Relaxed structures from a DFT study of S substituting for Cu at the coincidence interface of Al-terminated θ-CuAl2(001) with O-terminated α-quartz SiO2(0001)

They can include metastable forms and reference structures, such as a clean host or a free molecule. Learned potentials proposed many of the starting structures, and made any amorphous part.

A periodic cell (64 Al, 31 Cu and 1 S atoms), relaxed in r2SCAN:
96
Lattice="12.0028 0 0 0 12.0028 0 0 0 9.5995" pbc="T T T"
Al 0.973 3.97 0.007
Al 3.953 10.945 0.002
S 11.999 0.509 1.19
Cu 2.979 2.958 1.203
Cu 8.977 2.955 1.18
Cu 5.976 5.939 1.192
Cu 11.977 6.005 1.194
Cu 2.991 8.932 1.201
Cu 8.959 8.93 1.188
Cu 5.978 11.951 1.192
Al 3.902 0.896 2.387
Al 6.923 1.998 2.385
Al 5.032 3.906 2.391
Al 10.976 3.972 2.38
Al 2.028 5.022 2.419
Al 8.017 5.001 2.388
Al 3.951 6.895 2.405
Al 9.929 6.909 2.394
Al 0.961 8.008 2.411
Al 6.911 7.981 2.396
Al 5.021 9.904 2.404
Al 8 10.947 2.389
Al 9.792 0.899 2.466
Al 0.956 2.233 2.542
Al 10.984 9.82 2.453
Al 2.087 10.909 2.466
Cu 11.979 11.932 3.548
Cu 3.021 2.966 3.618
Cu 8.966 2.967 3.59
Cu 5.979 5.94 3.593
Cu 11.979 5.958 3.597
Cu 3.008 8.907 3.623
Cu 8.936 8.921 3.602
Cu 5.964 11.953 3.59
Al 2.013 0.887 4.79
Al 8.012 0.898 4.8
Al 5.024 1.984 4.803
Al 11.031 1.99 4.784
Al 0.931 3.931 4.833
Al 6.921 3.898 4.791
Al 3.944 4.991 4.805
Al 9.936 4.997 4.787
Al 2.027 6.896 4.809
Al 8.014 6.884 4.787
Al 5.034 7.977 4.806
Al 11.023 8.011 4.791
Al 0.926 9.904 4.796
Al 6.921 9.897 4.796
Al 3.925 10.992 4.809
Al 9.933 10.997 4.776
Cu 2.967 2.941 6.003
Cu 8.979 2.942 5.978
Cu 5.975 5.937 5.991
Cu 11.978 5.977 5.993
Cu 2.984 8.939 6.005
Cu 8.968 8.935 5.983
Cu 5.978 11.938 5.992
Cu 11.977 11.946 5.994
Al 11.015 3.929 7.149
Al 3.941 0.898 7.177
Al 9.937 0.886 7.195
Al 0.917 1.988 7.202
Al 6.929 1.982 7.183
Al 5.027 3.898 7.191
Al 2.021 5.002 7.196
Al 8.01 4.995 7.177
Al 3.937 6.884 7.199
Al 9.921 6.892 7.179
Al 0.931 8.011 7.199
Al 6.921 7.975 7.179
Al 5.031 9.897 7.188
Al 11.025 9.899 7.19
Al 2.021 10.997 7.213
Al 8.029 10.992 7.176
Cu 2.985 2.968 8.391
Cu 8.932 2.967 8.363
Cu 5.972 5.939 8.39
Cu 11.975 5.955 8.389
Cu 3.017 8.921 8.385
Cu 8.944 8.907 8.364
Cu 11.976 11.93 8.439
Cu 5.984 11.952 8.393
Al 10.992 2.221 9.443
Al 2.169 0.9 9.514
Al 0.963 9.811 9.533
Al 9.859 10.909 9.518
Al 8.049 0.901 9.592
Al 5.033 2 9.595
Al 6.922 3.905 9.589
Al 3.934 5.002 9.592
Al 9.925 5.02 9.565
Al 2.019 6.911 9.593
Al 8 6.893 9.583
Al 5.042 7.981 9.59
Al 10.989 8.006 9.574
Al 6.93 9.901 9.583

A periodic cell (64 Al, 31 Cu and 1 S atoms), relaxed in r2SCAN:
96
Lattice="12.0028 0 0 0 12.0028 0 0 0 9.5995" pbc="T T T"
Al 10.984 7.968 0.009
Cu 2.99 3.005 1.188
Cu 8.957 3.018 1.192
Cu 11.983 5.932 1.189
Cu 5.981 6 1.191
Cu 2.985 8.979 1.179
Cu 8.985 8.99 1.205
S 11.996 11.418 1.202
Cu 5.981 11.992 1.191
Al 3.953 0.987 2.387
Al 6.936 2.039 2.397
Al 10.988 3.938 2.41
Al 5.042 3.96 2.393
Al 2.028 5.031 2.39
Al 8.003 5.05 2.404
Al 3.942 6.94 2.39
Al 9.927 6.917 2.419
Al 0.986 7.964 2.372
Al 6.926 8.037 2.394
Al 5.036 9.942 2.388
Al 8.06 11.047 2.388
Al 9.88 1.044 2.451
Al 0.959 2.129 2.458
Al 2.172 11.034 2.47
Al 11.002 9.709 2.552
Cu 11.981 0.01 3.548
Cu 3.019 3.016 3.601
Cu 8.947 3.033 3.614
Cu 5.976 6.002 3.593
Cu 11.98 5.986 3.594
Cu 2.99 8.971 3.59
Cu 8.936 8.973 3.621
Cu 5.995 11.993 3.589
Al 2.031 0.936 4.773
Al 8.034 0.949 4.806
Al 5.035 2.043 4.798
Al 11.024 2.043 4.794
Al 0.931 3.928 4.788
Al 6.921 3.963 4.8
Al 9.926 5.046 4.801
Al 3.942 5.054 4.788
Al 2.025 6.94 4.788
Al 8.015 6.944 4.809
Al 5.034 8.043 4.791
Al 11.023 8.011 4.835
Al 0.923 9.949 4.784
Al 6.933 9.957 4.799
Al 3.952 11.04 4.798
Al 9.946 11.051 4.795
Cu 5.982 0.001 5.991
Cu 2.987 3.003 5.98
Cu 8.969 3.003 5.998
Cu 5.979 6.003 5.991
Cu 11.98 5.963 5.99
Cu 2.975 9 5.977
Cu 8.987 9 6.009
Cu 11.983 11.998 5.991
Al 0.945 8.006 7.15
Al 3.927 0.948 7.173
Al 9.933 0.94 7.208
Al 0.933 2.036 7.188
Al 6.924 2.043 7.182
Al 11.027 3.927 7.191
Al 5.035 3.965 7.178
Al 2.033 5.048 7.178
Al 8.016 5.054 7.19
Al 3.945 6.942 7.175
Al 9.934 6.941 7.197
Al 6.931 8.044 7.19
Al 5.031 9.956 7.181
Al 11.04 9.953 7.203
Al 8.014 11.042 7.184
Al 2.016 11.052 7.194
Cu 11.981 0.008 8.439
Cu 3.011 3.031 8.364
Cu 8.941 3.02 8.377
Cu 5.984 6.003 8.389
Cu 11.981 5.982 8.385
Cu 3.03 8.97 8.362
Cu 8.974 8.978 8.396
Cu 5.965 11.993 8.392
Al 0.966 9.703 9.437
Al 2.089 1.029 9.519
Al 10.983 2.113 9.535
Al 9.792 11.057 9.514
Al 8 0.998 9.59
Al 5.024 2.04 9.584
Al 0.962 3.93 9.57
Al 6.913 3.961 9.584
Al 3.955 5.043 9.58
Al 9.935 5.03 9.588
Al 2.032 6.915 9.559
Al 8.02 6.947 9.596
Al 5.041 8.036 9.592
Al 6.926 9.944 9.598
Al 3.91 11.037 9.595

A periodic cell (64 Al, 31 Cu and 1 S atoms), relaxed in r2SCAN:
96
Lattice="12.0028 0 0 0 12.0028 0 0 0 9.5995" pbc="T T T"
Al 1.967 0.995 0.017
Al 4.962 2.086 0.017
Al 6.897 4.016 0.016
Al 3.908 5.079 0.009
Al 2.017 6.988 0.008
Al 4.97 8.048 0.009
Al 11.027 8.021 0.006
Al 0.971 10.034 0.031
Cu 5.868 0.03 1.211
S 9.164 0.035 1.216
Cu 2.943 3.03 1.212
Cu 8.961 3.135 1.221
Cu 5.948 6.029 1.214
Cu 11.978 6.035 1.211
Cu 8.958 8.929 1.204
Cu 2.945 9.036 1.218
Al 3.879 0.988 2.43
Al 0.977 2.025 2.407
Al 4.968 4.015 2.42
Al 11.03 4.044 2.41
Al 2.018 5.078 2.417
Al 7.995 5.111 2.442
Al 3.91 6.986 2.419
Al 9.945 6.966 2.436
Al 0.982 8.016 2.441
Al 6.892 8.046 2.411
Al 4.961 9.982 2.411
Al 1.974 11.073 2.416
Al 10.375 1.397 2.518
Al 6.856 2.146 2.475
Al 11.119 9.891 2.525
Al 7.7 10.778 2.479
Cu 0.003 0.007 3.583
Cu 5.963 0.046 3.616
Cu 2.961 3.037 3.622
Cu 8.965 3.043 3.624
Cu 5.955 6.036 3.623
Cu 11.98 6.017 3.631
Cu 2.98 9.028 3.627
Cu 8.973 9.02 3.609
Al 2.015 0.98 4.81
Al 8.035 0.977 4.824
Al 4.999 2.079 4.812
Al 0.926 3.977 4.808
Al 6.929 3.997 4.812
Al 3.916 5.075 4.817
Al 9.918 5.085 4.826
Al 2.029 6.981 4.829
Al 8.002 6.988 4.811
Al 4.994 8.06 4.819
Al 11.024 8.072 4.803
Al 0.946 9.997 4.807
Al 3.917 11.081 4.812
Al 9.94 11.096 4.787
Al 6.889 9.953 4.911
Al 11.051 2.095 4.968
Cu 5.955 0.032 6.012
Cu 11.997 0.029 6.017
Cu 2.966 3.034 6.012
Cu 8.969 3.045 6.023
Cu 5.957 6.027 6.013
Cu 11.978 6.035 6.011
Cu 2.968 9.032 6.018
Cu 8.966 9.021 5.999
Al 6.893 2.109 7.113
Al 11.044 9.966 7.064
Al 3.913 0.982 7.215
Al 9.934 0.966 7.239
Al 0.946 2.069 7.222
Al 4.991 4.001 7.213
Al 11.024 3.997 7.219
Al 2.03 5.088 7.2
Al 8.008 5.078 7.214
Al 3.916 6.99 7.214
Al 9.918 6.982 7.196
Al 0.927 8.083 7.216
Al 6.925 8.064 7.207
Al 4.998 9.986 7.213
Al 2.015 11.084 7.222
Al 8.027 11.088 7.197
Cu 5.959 0.017 8.408
Cu -0.001 0.054 8.449
Cu 2.979 3.035 8.402
Cu 8.974 3.043 8.415
Cu 5.956 6.027 8.403
Cu 11.98 6.049 8.392
Cu 2.957 9.027 8.407
Cu 8.962 9.023 8.398
Al 7.702 1.283 9.542
Al 11.121 2.181 9.503
Al 6.851 9.921 9.547
Al 10.37 10.665 9.514
Al 0.981 4.056 9.582
Al 9.946 5.1 9.588
Al 7.993 6.954 9.584
Al 3.876 11.077 9.596

A periodic cell (64 Al and 32 Cu atoms), relaxed in r2SCAN:
96
Lattice="12.0028 0 0 0 12.0028 0 0 0 9.5995" pbc="T T T"
Al 2.013 0.986 0.013
Al 8.013 0.988 0.013
Al 5.014 2.076 0.013
Al 11.016 2.077 0.014
Al 0.923 3.985 0.013
Al 6.924 3.986 0.012
Al 3.925 5.077 0.013
Al 9.927 5.077 0.013
Al 2.013 6.988 0.013
Al 8.015 6.987 0.013
Al 5.015 8.078 0.014
Al 11.016 8.078 0.013
Al 0.923 9.987 0.012
Al 6.925 9.987 0.012
Al 3.924 11.078 0.013
Al 9.924 11.08 0.012
Cu 5.969 0.03 1.213
Cu 11.971 0.03 1.213
Cu 2.968 3.032 1.214
Cu 8.97 3.032 1.214
Cu 5.971 6.032 1.213
Cu 11.973 6.032 1.213
Cu 2.968 9.033 1.213
Cu 8.97 9.032 1.213
Al 3.923 0.985 2.413
Al 9.923 0.983 2.414
Al 0.924 2.076 2.414
Al 6.926 2.076 2.414
Al 5.014 3.987 2.413
Al 11.016 3.987 2.414
Al 2.014 5.077 2.414
Al 8.016 5.077 2.414
Al 3.924 6.986 2.413
Al 9.926 6.986 2.412
Al 0.924 8.078 2.413
Al 6.925 8.077 2.413
Al 5.013 9.988 2.414
Al 11.015 9.988 2.413
Al 2.014 11.079 2.414
Al 8.013 11.077 2.414
Cu 5.968 0.031 3.613
Cu 11.97 0.031 3.613
Cu 2.97 3.031 3.613
Cu 8.972 3.03 3.613
Cu 5.969 6.032 3.614
Cu 11.971 6.032 3.613
Cu 2.969 9.032 3.613
Cu 8.972 9.032 3.613
Al 2.013 0.986 4.814
Al 8.015 0.986 4.814
Al 5.015 2.076 4.814
Al 11.016 2.077 4.814
Al 0.923 3.985 4.813
Al 6.925 3.985 4.813
Al 3.925 5.077 4.813
Al 9.927 5.076 4.814
Al 2.013 6.988 4.813
Al 8.015 6.987 4.813
Al 5.015 8.078 4.814
Al 11.017 8.078 4.813
Al 0.923 9.987 4.812
Al 6.924 9.987 4.813
Al 3.925 11.078 4.813
Al 9.926 11.078 4.813
Cu 5.97 0.03 6.013
Cu 11.971 0.03 6.013
Cu 2.968 3.032 6.013
Cu 8.97 3.032 6.014
Cu 5.971 6.032 6.013
Cu 11.973 6.032 6.013
Cu 2.968 9.033 6.013
Cu 8.97 9.033 6.012
Al 3.924 0.985 7.212
Al 9.925 0.985 7.212
Al 0.924 2.076 7.213
Al 6.926 2.076 7.212
Al 5.014 3.987 7.213
Al 11.016 3.987 7.213
Al 2.014 5.077 7.213
Al 8.016 5.078 7.213
Al 3.924 6.986 7.212
Al 9.926 6.987 7.211
Al 0.923 8.078 7.212
Al 6.926 8.078 7.212
Al 5.014 9.988 7.213
Al 11.015 9.988 7.212
Al 2.014 11.079 7.213
Al 8.015 11.079 7.212
Cu 5.968 0.031 8.413
Cu 11.97 0.031 8.413
Cu 2.969 3.031 8.413
Cu 8.972 3.031 8.413
Cu 5.969 6.033 8.413
Cu 11.971 6.032 8.413
Cu 2.97 9.032 8.413
Cu 8.972 9.033 8.412

A periodic cell (60 Al, 29 Cu, 60 O, 1 S and 25 Si atoms), relaxed in r2SCAN with the first 33 atoms held:
175
Lattice="6.0007 6.0007 0 -12.0015 6.0007 0 0.1169 0.6609 22.6178" pbc="T T T"
Al 0.619 3.66 0.053
Al -5.55 5.508 0.087
Al 3.239 3.536 0.199
Al -7.924 4.222 0.271
Cu -5.971 8.107 0.367
Cu 0.267 1.267 0.821
Al 4.254 6.035 0.824
Al -0.19 6.169 0.822
Cu -5.81 2.96 0.87
Al -7.875 6.956 1.012
Cu -3.74 4.125 1.244
Al -4.161 9.247 1.242
Si 0.973 8.276 19.82
Si -8.948 5.575 20.029
Si -3.844 6.82 20.084
Si -0.735 3.488 20.204
Si -7.188 10.127 20.227
O -0.461 8.734 20.315
O -10.153 6.341 20.795
O -2.442 6.659 20.939
O -5.091 6.608 21.023
O 2.003 7.923 21.016
O -8.457 9.69 21.11
O -2.273 10.514 21.092
O 0.512 3.317 21.195
O -2.027 3.926 21.155
Al -1.923 8.589 21.187
O -5.868 10.186 21.176
Cu -9.641 8.009 22.038
Al -5.25 11.638 22.083
Al -3.192 2.905 22.272
Al -2.028 5.475 22.258
Cu 2.129 6.307 22.436
Cu -1.999 7.813 1.083
Cu -9.869 5.688 1.418
Cu -4.164 6.72 1.746
Cu -1.138 3.572 1.752
Cu 1.95 7.015 1.812
Cu -7.148 9.665 1.943
Al -2.205 5.624 2.886
Al 0.85 4.753 2.989
Al -5.198 4.733 3.078
Al -6.097 7.645 3.073
Al -0.187 7.653 3.109
Al -0.27 1.581 3.153
Al -9.24 8.806 3.165
Al -3.182 2.802 3.272
Al 3.823 5.588 3.33
Al -8.04 5.685 3.266
Al -3.028 8.516 3.34
Al -5.038 10.475 3.361
Cu -10.159 6.657 4.093
Cu -1.076 9.648 4.207
Cu -1.09 3.666 4.264
Cu -4.129 6.612 4.345
Cu 1.86 6.677 4.293
Cu -7.116 9.605 4.386
Al -8.088 7.565 5.441
Al -2.06 1.603 5.502
Al 0.962 2.648 5.466
Al -5.033 2.7 5.465
Al -3.131 4.626 5.488
Al -6.117 5.668 5.487
Al -0.123 5.66 5.456
Al -3.179 10.527 5.464
Al -6.195 11.704 5.521
Al 2.851 4.568 5.626
Al -2.062 7.496 5.566
Al -5.104 8.621 5.576
Cu -10.105 6.579 6.603
Cu -1.081 9.595 6.556
Cu -1.088 3.612 6.66
Cu -4.148 6.63 6.819
Cu 1.951 6.639 6.76
Cu -7.126 9.606 6.808
Al -7.904 5.726 7.602
Al -0.174 7.447 7.714
Al -5.04 10.532 7.739
Al -4.925 4.496 7.806
Al 0.999 4.538 7.765
Al -0.081 1.508 7.945
Al -2.142 5.606 7.926
Al -9.14 8.511 7.889
Al -3.085 8.625 7.93
Al -2.989 2.568 7.987
Al 3.991 5.536 8.141
Al -6.067 7.802 8.134
Cu -0.939 9.506 8.841
Cu -0.995 3.722 9.043
Cu -9.984 6.339 9.052
Cu 1.844 6.547 9.229
Cu -4.037 6.732 9.36
Al -7.881 7.156 10.05
Al -8.497 4.643 10.086
Al 0.825 8.577 10.087
Al -5.875 5.301 10.237
Al 0.872 4.32 10.441
Al -2.024 7.92 10.406
S -7.459 10.505 10.368
Al -5.345 11.231 10.641
Al -2.257 2.661 10.656
Al 1.632 1.942 10.879
Al -1.632 5.387 10.878
Al -5.442 8.033 10.873
Al 3.038 5.965 11.174
O -5.221 3.922 11.435
O -2.376 9.509 11.568
O -4.864 9.724 11.619
O -8.729 7.697 11.653
O -1.829 1.317 11.814
O -2.674 4.088 11.834
O -0.112 5.106 11.893
O -11.337 6.63 11.865
O -6.264 7.739 12.419
Si -4.122 4.177 12.622
O 2.306 5.774 12.719
Si -3.592 9.544 12.655
Si -0.605 0.934 12.857
Si -7.752 7.921 12.951
O -4.369 5.635 13.243
Si 0.799 5.59 13.169
O -3.538 8.132 13.4
O -8.102 9.367 13.581
O -0.298 2.226 13.723
O -3.599 10.773 13.677
O -4.221 3.054 13.764
O 5.175 5.639 13.768
O 0.171 6.971 13.753
O -8.08 6.846 14.105
O 0.846 4.477 14.334
Si -3.905 6.812 14.251
Si -7.419 10.387 14.619
Si 0.978 8.003 14.71
Si -8.868 5.66 14.826
Si -0.028 3.273 14.916
O -2.575 6.299 15.006
O -5.062 7.179 15.301
O -1.434 3.89 15.379
O -6.242 9.576 15.402
O -7.825 4.712 15.581
O 2.049 7.176 15.576
O 3.527 4.935 15.687
O -0.079 8.757 15.655
O -9.974 6.241 15.844
O 0.744 2.54 16.106
Si -2.09 5.187 16.08
Si -5.729 8.296 16.261
Si 2.677 6.022 16.52
Si -0.951 9.774 16.544
O -3.4 4.55 16.767
Si -10.557 7.326 16.902
O -1.026 5.934 17.04
O -6.921 7.519 17.028
O 1.504 5.194 17.278
O -4.612 8.831 17.301
O -5.958 4.691 17.424
O 3.678 6.8 17.512
O -1.986 8.961 17.497
O -11.694 6.611 17.795
O -9.373 7.951 17.814
Si -4.442 4.67 17.983
Si 0.195 5.71 18.095
Si -3.393 9.238 18.246
Si -7.841 7.799 18.337
Si 4.894 6.795 18.568
O -4.032 6.071 18.685
O -3.491 10.767 18.724
O 0.71 7.054 18.79
O -4.266 3.456 18.999
O -7.148 9.111 18.964
O -0.389 4.672 19.165
O -1.121 2.184 19.367
O -7.846 6.621 19.452
O 4.654 5.617 19.62
O -3.429 8.395 19.675

A periodic cell (60 Al, 29 Cu, 60 O, 1 S and 25 Si atoms), relaxed in r2SCAN with the first 33 atoms held:
175
Lattice="6.0007 6.0007 0 -12.0015 6.0007 0 0.1169 0.6609 22.6178" pbc="T T T"
Al 0.619 3.66 0.053
Al -5.55 5.508 0.087
Al 3.239 3.536 0.199
Al -7.924 4.222 0.271
Cu -5.971 8.107 0.367
Cu 0.267 1.267 0.821
Al 4.254 6.035 0.824
Al -0.19 6.169 0.822
Cu -5.81 2.96 0.87
Al -7.875 6.956 1.012
Cu -3.74 4.125 1.244
Al -4.161 9.247 1.242
Si 0.973 8.276 19.82
Si -8.948 5.575 20.029
Si -3.844 6.82 20.084
Si -0.735 3.488 20.204
Si -7.188 10.127 20.227
O -0.461 8.734 20.315
O -10.153 6.341 20.795
O -2.442 6.659 20.939
O -5.091 6.608 21.023
O 2.003 7.923 21.016
O -8.457 9.69 21.11
O -2.273 10.514 21.092
O 0.512 3.317 21.195
O -2.027 3.926 21.155
Al -1.923 8.589 21.187
O -5.868 10.186 21.176
Cu -9.641 8.009 22.038
Al -5.25 11.638 22.083
Al -3.192 2.905 22.272
Al -2.028 5.475 22.258
Cu 2.129 6.307 22.436
Cu -2.003 7.808 1.077
Cu -9.879 5.681 1.411
Cu -1.165 3.556 1.736
Cu -4.197 6.744 1.757
Cu 1.929 7.018 1.804
Cu -7.161 9.664 1.954
Al -2.23 5.63 2.87
Al 0.824 4.738 2.964
Al -5.205 4.758 3.092
Al -6.139 7.661 3.111
Al -0.224 7.697 3.096
Al -0.304 1.589 3.162
Al 2.727 2.814 3.218
Al -3.236 2.816 3.259
Al 3.778 5.582 3.326
Al -8.109 5.73 3.289
Al -3.007 8.536 3.329
Al -5.051 10.476 3.393
Cu -7.104 3.707 4.212
Cu -1.141 3.687 4.233
Cu -10.219 6.677 4.183
Cu -4.153 6.657 4.345
Cu 1.802 6.69 4.252
Cu -7.156 9.627 4.415
Al -0.187 5.693 5.4
Al -2.132 1.616 5.492
Al -5.074 2.738 5.456
Al 0.88 2.675 5.501
Al -3.178 4.664 5.463
Al -6.163 5.731 5.489
Al -8.165 7.625 5.505
Al -3.223 10.591 5.501
Al -6.245 11.729 5.548
Al 2.743 4.571 5.601
Al -2.095 7.555 5.567
Al -5.14 8.674 5.607
Cu -1.158 3.663 6.623
Cu -1.158 9.684 6.568
Cu -10.18 6.63 6.684
Cu 1.841 6.64 6.702
Cu -4.161 6.66 6.805
Cu -7.193 9.642 6.86
Al -7.953 5.813 7.646
Al -0.244 7.545 7.626
Al -4.984 4.536 7.817
Al 0.834 4.657 7.814
Al -3.148 2.594 7.872
Al -2.197 5.66 7.94
Al 3.886 5.735 7.852
Al -3.173 8.723 7.91
Al -5.156 10.584 7.891
Al -0.144 1.633 7.991
Al -9.254 8.67 8.008
Al -6.094 7.767 8.076
Cu -0.983 9.539 8.873
Cu -1.202 3.72 9.001
Cu -10.062 6.424 9.099
Cu -4.137 6.787 9.356
Cu -7.28 9.848 9.446
Al -7.964 7.326 10.047
Al -8.578 4.735 10.081
S 2.055 7.476 10.095
Al -5.98 5.407 10.219
Al 0.662 3.917 10.418
Al -2.268 7.949 10.408
Al 0.198 8.588 10.613
Al -5.521 11.123 10.615
Al -2.126 2.628 10.839
Al -1.704 5.396 10.794
Al 3.428 5.587 10.852
Al -5.584 8.175 10.864
Al -10.398 7.734 11.073
O -2.523 9.583 11.547
O -5.356 4.041 11.613
O -0.115 5.079 11.721
O -4.99 9.74 11.747
O -2.701 4.088 11.848
O 4.255 7.127 11.823
O -8.757 7.615 11.793
O -11.327 6.431 11.988
O 2.397 5.326 12.236
O -6.25 7.64 12.434
Si -4.125 4.237 12.671
Si -3.665 9.603 12.708
Si -0.583 0.842 12.943
Si 0.964 5.477 12.902
Si -7.709 7.857 13.023
O -4.271 5.718 13.244
O 0.517 6.946 13.466
O -3.505 8.221 13.499
O -8.001 9.341 13.597
O -0.328 2.221 13.695
O -3.616 10.851 13.702
O -4.158 3.137 13.844
O 5.164 5.648 13.965
O 0.935 4.451 14.153
O -8.007 6.844 14.239
Si -3.83 6.855 14.29
Si 1.082 7.936 14.631
Si -7.385 10.318 14.71
Si 0.079 3.285 14.843
Si -8.81 5.619 14.879
O -2.487 6.317 15.01
O -1.268 3.946 15.41
O -4.994 7.133 15.36
O -7.767 4.572 15.494
O 2.131 7.086 15.502
O -6.197 9.519 15.468
O -0.084 8.555 15.566
O 3.516 4.794 15.77
O 0.919 2.518 15.968
O -9.873 6.158 15.96
Si -2.006 5.208 16.09
Si -5.678 8.238 16.317
Si 2.699 5.961 16.524
Si -0.888 9.644 16.465
O -3.291 4.536 16.787
Si -10.493 7.333 16.892
O -1.005 5.997 17.075
O -6.868 7.458 17.082
O -5.86 4.581 17.281
O 1.49 5.18 17.27
O -4.561 8.801 17.332
O 3.687 6.773 17.498
O -1.93 8.925 17.489
O -11.688 6.692 17.762
O -9.337 7.973 17.828
Si -4.391 4.647 17.954
Si 0.208 5.715 18.112
Si -3.33 9.226 18.247
Si -7.813 7.791 18.361
Si 4.904 6.806 18.556
O -4.058 6.061 18.681
O -3.446 10.759 18.712
O 0.748 7.045 18.803
O -4.256 3.45 18.998
O -7.123 9.11 18.968
O -0.386 4.667 19.163
O -1.14 2.188 19.367
O -7.837 6.626 19.484
O 4.688 5.614 19.598
O -3.398 8.392 19.678

A periodic cell (60 Al, 29 Cu, 60 O, 1 S and 25 Si atoms), relaxed in r2SCAN with the first 33 atoms held:
175
Lattice="6.0007 6.0007 0 -12.0015 6.0007 0 0.1169 0.6609 22.6178" pbc="T T T"
Al 0.619 3.66 0.053
Al -5.55 5.508 0.087
Al 3.239 3.536 0.199
Al -7.924 4.222 0.271
Cu -5.971 8.107 0.367
Cu 0.267 1.267 0.821
Al 4.254 6.035 0.824
Al -0.19 6.169 0.822
Cu -5.81 2.96 0.87
Al -7.875 6.956 1.012
Cu -3.74 4.125 1.244
Al -4.161 9.247 1.242
Si 0.973 8.276 19.82
Si -8.948 5.575 20.029
Si -3.844 6.82 20.084
Si -0.735 3.488 20.204
Si -7.188 10.127 20.227
O -0.461 8.734 20.315
O -10.153 6.341 20.795
O -2.442 6.659 20.939
O -5.091 6.608 21.023
O 2.003 7.923 21.016
O -8.457 9.69 21.11
O -2.273 10.514 21.092
O 0.512 3.317 21.195
O -2.027 3.926 21.155
Al -1.923 8.589 21.187
O -5.868 10.186 21.176
Cu -9.641 8.009 22.038
Al -5.25 11.638 22.083
Al -3.192 2.905 22.272
Al -2.028 5.475 22.258
Cu 2.129 6.307 22.436
Cu -2.005 7.805 1.073
Cu -9.87 5.68 1.417
Cu -1.142 3.504 1.734
Cu -4.179 6.729 1.744
Cu 1.94 6.988 1.819
Cu -7.16 9.661 1.974
Al -2.207 5.597 2.831
Al 0.867 4.702 2.968
Al -5.208 4.711 3.053
Al -0.201 7.643 3.109
Al -6.117 7.656 3.086
Al -0.254 1.549 3.172
Al -3.193 2.789 3.249
Al -9.218 8.777 3.238
Al -8.079 5.702 3.28
Al -3.035 8.535 3.327
Al 3.827 5.572 3.356
Al -5.047 10.472 3.394
Cu -1.093 3.655 4.215
Cu -10.169 6.637 4.215
Cu -1.088 9.662 4.172
Cu -4.132 6.61 4.289
Cu 1.851 6.667 4.286
Cu -7.112 9.604 4.463
Al -5.034 2.724 5.433
Al -3.11 4.627 5.412
Al -6.154 5.708 5.428
Al -0.141 5.654 5.414
Al -2.05 1.59 5.484
Al 0.945 2.649 5.487
Al -2.024 7.503 5.497
Al -8.114 7.59 5.535
Al -3.188 10.534 5.505
Al -5.099 8.613 5.609
Al -6.178 11.668 5.62
Al 2.829 4.559 5.651
Cu -1.087 9.625 6.53
Cu -1.091 3.616 6.615
Cu -10.107 6.581 6.7
Cu -4.1 6.601 6.72
Cu 1.942 6.656 6.73
Cu -7.126 9.59 6.935
Al -5.019 4.518 7.677
Al -7.839 5.776 7.673
Al -0.158 7.508 7.723
Al 0.921 4.614 7.759
Al -2.107 5.652 7.808
Al -3.051 8.606 7.773
Al -3.056 2.678 7.88
Al -5.025 10.469 7.941
Al -0.033 1.637 8.008
Al 3.987 5.738 8.007
Al -9.206 8.637 8.054
Al -5.872 7.645 8.19
Cu -1.004 9.508 8.854
Cu -1.09 3.753 9.006
Cu -10 6.405 9.097
Cu 1.914 6.641 9.207
Cu -7.184 9.74 9.468
Al 0.943 8.774 9.95
Al -2.699 10.582 9.996
Al -7.975 7.235 10.13
Al -6.078 5.376 10.23
S -4.37 7.055 10.245
Al 0.882 4.212 10.355
Al -1.998 7.873 10.428
Al -2.333 2.558 10.6
Al -5.547 11.229 10.6
Al -1.583 5.325 10.875
Al 3.343 5.586 10.868
Al 1.574 1.878 10.979
Al -5.884 8.475 11.116
O -5.226 4.068 11.364
O -2.53 9.457 11.491
O 4.143 7.188 11.703
O -2.677 4.064 11.801
O -0.045 5.044 11.791
O -8.851 7.616 11.84
O -4.985 9.888 11.818
O -11.419 6.596 11.888
O 2.429 5.479 12.374
Si -4.124 4.236 12.574
O -6.396 7.816 12.648
Si -3.63 9.585 12.697
Si -0.702 0.919 12.847
Si 0.974 5.48 13
Si -7.904 7.941 13.131
O -4.331 5.687 13.221
O -3.548 8.204 13.495
O 0.408 6.888 13.594
O -0.478 2.265 13.665
O -4.259 3.113 13.717
O -8.237 9.423 13.674
O -3.5 10.841 13.666
O 5.118 5.655 13.815
O 0.958 4.389 14.191
Si -3.88 6.83 14.269
O -8.175 6.952 14.363
Si 1.04 7.966 14.626
Si -7.438 10.391 14.675
Si 0.035 3.254 14.841
Si -8.845 5.618 14.92
O -2.534 6.29 14.984
O -5.029 7.134 15.35
O -6.244 9.532 15.38
O -1.266 3.957 15.46
O -7.731 4.646 15.522
O 2.153 7.191 15.496
O -0.083 8.611 15.594
O 3.585 4.944 15.81
O 0.869 2.411 15.916
O -9.966 6.028 16.002
Si -2.044 5.215 16.094
Si -5.72 8.272 16.267
Si 2.672 6.054 16.53
Si -0.903 9.678 16.494
O -3.341 4.533 16.765
Si -10.547 7.262 16.886
O -1.079 6.024 17.102
O -6.903 7.498 17.052
O 1.437 5.236 17.196
O -4.609 8.842 17.297
O -5.896 4.594 17.358
O -1.977 8.941 17.469
O 3.593 6.845 17.583
O -11.755 6.667 17.767
O -9.379 7.926 17.798
Si -4.403 4.643 17.967
Si 0.172 5.728 18.094
Si -3.377 9.234 18.23
Si -7.847 7.795 18.337
Si 4.856 6.81 18.581
O -4.044 6.051 18.689
O -3.474 10.759 18.724
O 0.725 7.037 18.815
O -4.243 3.439 18.999
O -7.165 9.116 18.959
O -0.377 4.644 19.138
O -1.144 2.177 19.405
O -7.848 6.627 19.462
O 4.658 5.614 19.619
O -3.419 8.388 19.66
